Relaxed structures: Fm-3m Ag(111) on P-62m TaN(10-10)

2 cells of Ag(111) on 1 of TaN(10-10), with [10-1] along [0001]; the film is strained by +3.9% and +0.6% in the plane and −1.5% along its normal. The learned potential PET-MAD placed the film on the substrate, for up to three pairs of terminations. DFT then relaxed up to 6 Å on each side of the interface, with the rest of the substrate held and the rest of the film rigid, and the same atoms of each slab alone.

The strained slab of Fm-3m Ag(111) alone (10 Ag atoms), relaxed in r2SCAN+rVV10:
10
Lattice="2.905 0 0 0 5.1927 0 0 0 22.4" pbc="T T F"
Ag 2.889 2.249 6.589
Ag 1.437 4.847 6.59
Ag 1.446 1.35 8.9
Ag 2.894 3.945 8.899
Ag 2.903 0.447 11.203
Ag 1.45 3.044 11.203
Ag 2.902 2.147 13.502
Ag 1.449 4.743 13.502
Ag 1.447 1.247 15.811
Ag 2.899 3.844 15.811

The interface (10 Ag, 9 N and 9 Ta atoms), relaxed in r2SCAN+rVV10:
28
Lattice="2.905 0 0 0 5.1927 0 0 0 38.4" pbc="T T F"
Ta 0.007 2.646 7.481
N 0.003 4.528 7.619
Ta 1.456 5.159 8.976
N 0.003 1.628 9.201
N 0.003 4.198 10.287
Ta 1.455 2.612 10.511
Ta 0.002 0.012 12.026
N 0.002 2.032 12.005
Ta 1.452 2.596 13.517
N 0 4.173 13.784
N 0 1.584 14.756
Ta 1.452 0.004 15.004
Ta 0 2.579 16.543
N 0 4.623 16.488
Ta 1.452 5.179 17.98
N 0 1.539 18.335
N 0 4.148 19.165
Ta 1.453 2.659 19.421
Ag 1.457 4.866 21.694
Ag 0.002 2.176 21.832
Ag 1.455 1.314 24.116
Ag 0.003 3.938 24.06
Ag 0.002 0.415 26.392
Ag 1.455 3.011 26.392
Ag 0.001 2.115 28.691
Ag 1.454 4.711 28.691
Ag 1.451 1.215 31
Ag 2.903 3.811 31

The slab of P-62m TaN(10-10) alone (9 N and 9 Ta atoms), relaxed in r2SCAN+rVV10:
18
Lattice="2.905 0 0 0 5.1927 0 0 0 25.6" pbc="T T F"
Ta 0.007 2.646 6.877
N 0.003 4.528 7.015
Ta 1.456 5.159 8.371
N 0.003 1.628 8.597
N 0.003 4.198 9.683
Ta 1.455 2.612 9.906
Ta 0.002 0.012 11.422
N 0.002 2.032 11.401
Ta 1.452 2.596 12.913
N 0 4.173 13.18
N 0 1.582 14.153
Ta 1.452 0.003 14.399
Ta 0 2.581 15.931
N 0 4.621 15.893
Ta 1.453 0.007 17.383
N 0 1.548 17.748
N 0 4.173 18.599
Ta 1.452 2.714 18.736

The interface (10 Ag, 9 N and 9 Ta atoms), relaxed in r2SCAN+rVV10:
28
Lattice="2.905 0 0 0 5.1927 0 0 0 38.4" pbc="T T F"
N 0.005 4.114 7.33
Ta 1.457 2.806 7.711
Ta 0.001 0.018 8.986
N 0.004 2.041 9.075
Ta 1.454 2.6 10.578
N 0.001 4.197 10.78
N 0.001 1.585 11.807
Ta 1.453 0.003 12.047
Ta 0 2.596 13.56
N 0 4.636 13.56
Ta 1.455 5.192 15.062
N 0.003 1.575 15.31
N 0.005 4.189 16.305
Ta 1.458 2.599 16.535
N 0.009 2.038 18.025
Ta 0.009 0.014 18.096
Ta 1.459 2.708 19.463
N 0.019 4.09 19.736
Ag 2.344 1.405 21.769
Ag 0.562 4.046 21.974
Ag 0.743 2.346 24.167
Ag 2.082 4.982 24.194
Ag 0.681 0.701 26.482
Ag 2.133 3.297 26.482
Ag 2.132 1.597 28.782
Ag 0.68 4.194 28.782
Ag 0.677 2.497 31.091
Ag 2.129 5.093 31.091

The slab of P-62m TaN(10-10) alone (9 N and 9 Ta atoms), relaxed in r2SCAN+rVV10:
18
Lattice="2.905 0 0 0 5.1927 0 0 0 25.6" pbc="T T F"
N 0.005 4.114 6.566
Ta 1.457 2.806 6.947
Ta 0.001 0.018 8.222
N 0.004 2.041 8.311
Ta 1.454 2.6 9.814
N 0.001 4.197 10.016
N 0.001 1.585 11.043
Ta 1.453 0.003 11.284
Ta 0 2.596 12.797
N 0 4.636 12.797
Ta 1.452 5.19 14.299
N 0 1.567 14.542
N 0 4.208 15.578
Ta 1.452 2.585 15.759
N 0 1.982 17.21
Ta 0 5.155 17.41
Ta 1.452 2.749 18.61
N 0 3.922 19.12
